Relaxed structures: PdCoO2 on Ge(001)

The contact is strained to fit the semiconductor's face, in one or more orientations, and the learned potential PET-MAD chose the terminations. DFT then relaxed each cell, with the semiconductor's middle held.

A periodic cell with two interfaces (Co36Ge90O75Pd24), relaxed in r2SCAN:
225
Lattice="4.0133 4.0133 0 -12.0399 8.0266 0 -1.6531 1.2603 41.6662" pbc="T T T"
Ge 0 2.007 0
Ge -8.027 6.02 0
Ge -4.013 6.02 0
Ge 0 6.02 0
Ge -8.027 10.033 0
Ge -2.007 2.007 1.419
Ge -6.02 6.02 1.419
Ge -2.007 6.02 1.419
Ge -10.033 10.033 1.419
Ge -6.02 10.033 1.419
Ge -2.007 4.013 2.838
Ge 2.007 4.013 2.838
Ge -10.033 8.027 2.838
Ge -6.02 8.027 2.838
Ge -2.007 8.027 2.838
Ge -4.013 4.013 4.257
Ge 0 4.013 4.257
Ge -8.027 8.027 4.257
Ge -4.013 8.027 4.257
Ge -8.027 12.04 4.257
Ge 0.012 2.002 5.678
Ge -8.037 6.028 5.689
Ge -4.048 6.009 5.679
Ge 0.008 6.024 5.675
Ge -8.014 10.034 5.698
Ge -1.994 2.016 7.098
Ge -6.049 6.016 7.134
Ge -2.025 6 7.056
Ge -10.026 10.008 7.116
Ge -6.009 10.073 7.147
Ge -1.985 4.031 8.514
Ge 2.022 4.005 8.487
Ge -2.081 7.964 8.497
Ge -6.019 8.055 8.542
Ge -10.033 8.054 8.64
Ge -4.048 3.904 9.824
Ge 0.058 3.976 9.924
Ge -4.052 7.96 10.012
Ge -7.963 8.123 10.041
Ge -8.099 12.021 10.004
Ge -4.44 5.83 11.312
Ge 0.105 5.973 11.328
Ge 0.027 2.02 11.372
Ge -7.851 6.04 11.407
Ge -7.96 10.13 11.606
O -6.134 5.878 11.963
O -1.489 6.196 12.089
Ge -1.945 2.577 12.717
Ge -2.555 4.979 12.818
Ge -9.909 6.98 12.816
Ge -10.075 9.496 12.789
Ge -4.451 7.55 13.481
O -1.589 2.416 14.535
O -10.774 9.77 14.523
O 0.468 4.451 14.62
O -2.248 5.159 14.633
O -8.87 11.761 14.623
O -4.221 3.147 14.68
O -4.864 5.924 14.729
O -10.185 7.048 14.665
O -2.971 7.812 14.729
O -8.22 9.091 14.717
O -7.575 6.458 14.778
O -5.518 8.439 14.777
Co -0.409 1.261 15.569
Co 1.617 3.337 15.584
Co -1.055 3.99 15.606
Co 0.898 5.986 15.616
Co -3.765 4.658 15.69
Co -6.443 5.368 15.725
Co -1.735 6.69 15.669
Co -7.125 7.985 15.739
Co -9.746 8.666 15.686
Co -7.787 10.647 15.658
Co -5.062 10.007 15.77
Co -4.418 7.34 15.905
O 0.047 2.843 16.547
O -2.619 3.519 16.601
O 2.075 4.859 16.57
O -0.618 5.522 16.601
O -11.339 8.22 16.604
O -9.324 10.219 16.625
O -5.292 4.198 16.659
O -3.254 6.184 16.713
O -8.669 7.557 16.709
O -6.651 9.55 16.698
O -5.995 6.863 16.758
O -3.935 8.918 16.768
Pd 0.044 2.859 18.587
Pd -2.626 3.525 18.614
Pd 2.066 4.861 18.6
Pd -0.616 5.527 18.619
Pd -11.34 8.221 18.633
Pd -9.321 10.218 18.644
Pd -5.297 4.195 18.666
Pd -3.285 6.202 18.694
Pd -5.989 6.873 18.735
Pd -8.666 7.555 18.709
Pd -3.962 8.905 18.742
Pd -6.655 9.556 18.696
O 0.048 2.857 20.617
O -2.628 3.528 20.627
O 2.055 4.864 20.621
O -0.623 5.535 20.626
O -5.314 4.207 20.666
O -3.308 6.213 20.68
O -5.988 6.888 20.72
O -8.664 7.552 20.708
O -11.329 8.211 20.658
O -3.985 8.892 20.723
O -6.655 9.558 20.705
O -9.323 10.22 20.661
Co -1.5 2.399 21.604
Co -4.175 3.067 21.61
Co 0.506 4.405 21.602
Co -2.167 5.073 21.615
Co -10.876 9.764 21.631
Co -8.867 11.771 21.633
Co -4.851 5.749 21.655
Co -7.537 6.426 21.687
Co -10.215 7.095 21.674
Co -2.844 7.755 21.656
Co -5.53 8.433 21.689
Co -8.207 9.104 21.673
O -0.384 1.281 22.61
O 1.621 3.288 22.605
O -1.036 3.944 22.585
O -3.711 4.608 22.594
O -6.396 5.287 22.631
O 0.967 5.95 22.581
O -1.701 6.616 22.59
O -4.39 7.292 22.637
O -9.761 8.649 22.646
O -7.754 10.654 22.649
O -7.083 7.977 22.657
O -5.076 9.984 22.664
Pd -1.053 3.954 24.599
Pd -3.712 4.629 24.585
Pd -6.418 5.3 24.617
Pd 0.973 5.979 24.586
Pd -1.71 6.632 24.583
Pd -4.397 7.298 24.63
Pd -12.415 9.3 24.634
Pd -10.428 11.324 24.62
Pd -7.097 7.986 24.654
Pd -9.774 8.643 24.662
Pd -5.072 9.97 24.669
Pd -7.75 10.649 24.673
O -1.071 3.962 26.615
O -3.709 4.652 26.583
O -6.437 5.31 26.605
O 0.979 6.012 26.595
O -1.723 6.648 26.563
O -4.407 7.312 26.623
O -10.429 11.325 26.634
O -7.104 7.989 26.652
O -9.784 8.632 26.685
O -12.413 9.301 26.662
O -5.078 9.96 26.679
O -7.75 10.66 26.7
Co -5.26 4.203 27.519
Co -0.574 5.524 27.533
Co -3.281 6.188 27.547
Co 0.087 2.855 27.618
Co -2.618 3.54 27.581
Co 2.048 4.848 27.583
Co -5.962 6.812 27.591
Co -8.607 7.514 27.646
Co -3.928 8.869 27.619
Co -6.657 9.504 27.644
Co -11.307 8.218 27.686
Co -9.323 10.162 27.654
O -4.805 5.712 28.536
O -1.513 2.421 28.626
O -4.242 3.038 28.563
O 0.526 4.42 28.555
O -7.488 6.376 28.593
O -2.692 7.698 28.608
O -5.515 8.321 28.636
O -8.179 9.056 28.626
O -10.866 9.762 28.628
O -2.058 5.191 28.674
O -10.131 7.036 28.726
O -8.955 11.735 28.698
Ge -1.795 6.628 29.902
Ge -1.657 2.354 30.482
Ge -9.765 6.73 30.519
Ge -5.663 8.241 30.472
Ge -9.575 11.91 30.461
Ge -3.777 6.869 31.355
Ge -3.817 3.02 31.563
Ge 0.389 3.157 31.603
Ge -7.699 7.444 31.58
Ge -7.69 11.299 31.859
O -2.879 8.148 32.253
Ge -3.796 5.063 33.017
Ge 0.271 5.137 33.096
Ge -7.519 5.541 33.174
Ge -11.605 9.305 33.197
Ge -7.775 9.289 33.199
Ge -1.681 1.253 34.506
Ge -1.747 5.228 34.474
Ge -5.649 9.282 34.48
Ge -5.621 5.309 34.657
Ge -9.688 9.285 34.682
Ge -1.675 3.258 35.957
Ge -9.677 7.234 35.99
Ge -1.677 7.244 35.96
Ge -5.633 7.329 36.003
Ge -9.678 11.328 36.002
Ge -3.66 3.267 37.409
Ge 0.354 3.267 37.409
Ge -7.673 7.28 37.409
Ge -3.66 7.28 37.409
Ge -7.673 11.294 37.409
Ge -7.673 5.274 38.828
Ge -3.66 5.274 38.828
Ge 0.354 5.274 38.828
Ge -11.686 9.287 38.828
Ge -7.673 9.287 38.828
Ge -1.653 1.26 40.247
Ge -5.666 5.274 40.247
Ge -1.653 5.274 40.247
Ge -9.68 9.287 40.247
Ge -5.666 9.287 40.247

A periodic cell with two interfaces (Co42Ge102O87Pd28), relaxed in r2SCAN:
259
Lattice="4.0133 4.0133 0 -12.0399 12.0399 0 -2.507 2.685 39.9016" pbc="T T T"
Ge 0 2.007 0
Ge -4.013 6.02 0
Ge 0 6.02 0
Ge -8.027 10.033 0
Ge -4.013 10.033 0
Ge -8.027 14.047 0
Ge -2.007 6.02 1.419
Ge 2.007 6.02 1.419
Ge -6.02 10.033 1.419
Ge -2.007 10.033 1.419
Ge -10.033 14.047 1.419
Ge -6.02 14.047 1.419
Ge -2.007 4.013 2.838
Ge 2.007 4.013 2.838
Ge -6.02 8.027 2.838
Ge -2.007 8.027 2.838
Ge -10.033 12.04 2.838
Ge -6.02 12.04 2.838
Ge 0 4.013 4.257
Ge -4.013 8.027 4.257
Ge 0 8.027 4.257
Ge -8.027 12.04 4.257
Ge -4.013 12.04 4.257
Ge -8.027 16.053 4.257
Ge 0.019 2.019 5.677
Ge -3.986 5.992 5.679
Ge 0.006 6.011 5.712
Ge -8.062 10.045 5.656
Ge -3.985 10.027 5.677
Ge -8.013 14.068 5.691
Ge -6.041 10.061 7.007
Ge 2.044 5.987 7.121
Ge -1.961 9.93 7.103
Ge -10.035 10.076 7.139
Ge -10.022 14.136 7.11
Ge -2.009 5.964 7.151
Ge -6.037 8.025 8.325
Ge -6.117 12.021 8.493
Ge -10.059 12.167 8.511
Ge -1.978 3.926 8.569
Ge -2.079 7.925 8.618
Ge 2.06 4.064 8.652
Ge -4.008 11.983 9.729
Ge -4.178 8.236 9.909
Ge -8.078 12.259 9.946
Ge 0.017 7.889 9.994
Ge 0.006 4.036 10.052
Ge -11.937 12.159 10.094
O -7.499 9.425 10.593
O -3.818 5.429 10.787
Ge -3.543 10.164 11.217
Ge -7.119 14.116 11.157
Ge -5.017 6.566 11.48
Ge 0.277 2.153 11.644
Ge -0.04 5.973 11.589
Ge -8.576 10.471 11.555
O -4.363 10.05 12.917
O -7.179 10.868 12.944
O -10.36 14.528 12.873
O -0.752 3.257 12.991
O 1.159 5.456 12.969
O -1.262 6.201 12.97
O -3.991 7.048 13.02
O -12.253 12.742 13.026
O -4.996 13.065 12.996
O -7.613 13.826 12.966
O -6.449 8.001 13.086
O -1.824 9.195 13.109
O -9.628 11.725 13.059
O -3.354 4.228 13.174
Co -5.478 11.332 13.931
Co 0.759 3.8 14.024
Co -2.32 7.565 14.021
Co -4.908 8.406 14.021
Co -7.475 9.302 14.027
Co -8.085 12.16 14.007
Co -10.683 13.004 14.033
Co -8.692 15.049 13.976
Co -1.254 1.824 14.09
Co -1.79 4.64 14.053
Co -4.335 5.513 14.129
Co 0.219 6.709 14.147
Co -10.089 10.181 14.058
Co -2.882 10.451 14.074
O -5.893 9.742 14.925
O -6.512 12.545 14.93
O -9.107 13.453 14.941
O -0.225 5.037 15.018
O -2.745 5.944 15.004
O -5.368 6.861 15.042
O -3.348 8.794 14.979
O -8.527 10.591 14.989
O -11.181 11.424 14.973
O -3.97 11.717 14.954
O -11.715 14.26 15.001
O -9.737 16.252 14.973
O -2.249 3.096 15.062
O -0.828 7.939 15.06
Pd -0.23 5.048 17.033
Pd -2.788 5.932 17.027
Pd -5.385 6.84 17.029
Pd -3.363 8.792 17
Pd -5.933 9.708 16.957
Pd -8.542 10.569 16.979
Pd -11.155 11.413 16.981
Pd -3.961 11.7 16.97
Pd -6.524 12.541 16.952
Pd -9.117 13.428 16.966
Pd -11.715 14.256 17.013
Pd -9.713 16.256 17.002
Pd -2.254 3.086 17.059
Pd -0.82 7.94 17.058
O -2.254 3.075 19.048
O -0.244 5.079 19.036
O -2.817 5.934 19.037
O -5.388 6.798 19.022
O -0.808 7.944 19.05
O -3.378 8.801 19.007
O -5.96 9.667 18.968
O -8.548 10.535 18.968
O -11.137 11.399 18.976
O -3.949 11.678 18.972
O -6.539 12.542 18.953
O -9.131 13.403 18.968
O -11.716 14.258 19.01
O -9.709 16.267 19.006
Co -4.411 10.08 19.943
Co -6.992 10.94 19.922
Co -9.577 11.8 19.928
Co -4.985 12.948 19.924
Co -7.571 13.805 19.924
Co -0.694 3.48 19.996
Co -3.273 4.343 20.013
Co 1.311 5.486 19.996
Co -1.266 6.346 20.007
Co -3.841 7.21 19.989
Co -6.42 8.075 19.954
Co -1.836 9.219 19.992
Co -12.161 12.655 19.96
Co -10.154 14.662 19.958
O -1.142 1.872 20.947
O -4.873 8.491 20.926
O -7.451 9.35 20.902
O -10.031 10.198 20.878
O -2.87 10.498 20.927
O -5.442 11.353 20.882
O -8.018 12.208 20.88
O -10.601 13.059 20.908
O -8.593 15.06 20.912
O 0.866 3.878 20.951
O -1.716 4.745 20.971
O -4.301 5.618 20.97
O 0.288 6.751 20.974
O -2.294 7.622 20.964
Pd -1.161 1.833 22.943
Pd -4.887 8.485 22.927
Pd -7.469 9.367 22.914
Pd -10.027 10.2 22.865
Pd -2.872 10.503 22.929
Pd -5.44 11.327 22.87
Pd -8.04 12.188 22.872
Pd -10.61 13.039 22.902
Pd -8.61 15.034 22.913
Pd 0.864 3.854 22.956
Pd -1.721 4.719 22.971
Pd -4.31 5.611 22.981
Pd 0.271 6.746 22.976
Pd -2.291 7.604 22.967
O -4.91 8.486 24.937
O -7.484 9.378 24.946
O -10.016 10.198 24.86
O -2.875 10.498 24.932
O -5.443 11.311 24.866
O -8.07 12.163 24.877
O -10.616 13.018 24.908
O -13.211 13.849 24.948
O -8.624 15.004 24.938
O -1.736 4.707 24.976
O -4.318 5.594 24.998
O 0.265 6.728 24.988
O -2.289 7.592 24.979
O -11.172 15.875 24.975
Co -6.48 12.601 25.715
Co -11.067 11.417 25.839
Co -2.163 3.11 25.905
Co -0.202 5.102 25.935
Co -5.327 6.89 25.899
Co -3.361 8.875 25.887
Co -5.907 9.783 25.89
Co -8.522 10.599 25.894
Co -3.936 11.728 25.864
Co -9.066 13.401 25.87
Co -11.661 14.279 25.89
Co -9.625 16.264 25.918
Co -2.751 6.034 25.955
Co -0.754 7.951 25.963
O -4.367 10.168 26.836
O -5.037 13.001 26.845
O -0.633 3.483 26.877
O 1.398 5.48 26.922
O -1.198 6.378 26.91
O -3.802 7.299 26.875
O -6.402 8.2 26.887
O -1.821 9.308 26.929
O -9.622 11.902 26.933
O -12.005 12.668 26.893
O -7.44 13.781 26.872
O -3.14 4.376 26.984
O -6.909 11.163 26.96
O -10.146 14.485 27.044
Ge -6.532 12.6 28.208
Ge -10.529 13.05 28.25
Ge -6.417 8.052 28.721
Ge -2.261 9.608 28.687
Ge -2.667 4.074 28.758
Ge 1.427 5.602 28.765
Ge -4.407 9.058 29.616
Ge -8.545 8.735 29.82
Ge -8.528 12.81 29.767
Ge -12.526 12.878 29.843
Ge -0.577 4.726 29.873
Ge -0.579 8.622 30.121
O -3.743 7.735 30.607
Ge -8.561 10.789 31.224
Ge -8.51 14.806 31.237
Ge -4.603 10.822 31.322
Ge -12.487 14.791 31.365
Ge -0.667 6.603 31.453
Ge -4.404 6.456 31.648
Ge 1.483 6.683 32.732
Ge -10.538 10.749 32.709
Ge -6.583 10.745 32.744
Ge -6.582 6.731 32.759
Ge -10.487 14.757 32.765
Ge -2.477 6.616 33.06
Ge -6.535 8.728 34.198
Ge -2.515 8.746 34.24
Ge -10.524 12.732 34.188
Ge -6.532 12.748 34.184
Ge -10.523 16.745 34.203
Ge -2.495 4.575 34.297
Ge -4.514 4.692 35.645
Ge -0.5 4.692 35.645
Ge -8.527 8.705 35.645
Ge -4.514 8.705 35.645
Ge -12.54 12.718 35.645
Ge -8.527 12.718 35.645
Ge -4.514 6.698 37.064
Ge -0.5 6.698 37.064
Ge -8.527 10.712 37.064
Ge -4.514 10.712 37.064
Ge -12.54 14.725 37.064
Ge -8.527 14.725 37.064
Ge -2.507 2.685 38.483
Ge -6.52 6.698 38.483
Ge -2.507 6.698 38.483
Ge -10.534 10.712 38.483
Ge -6.52 10.712 38.483
Ge -10.534 14.725 38.483
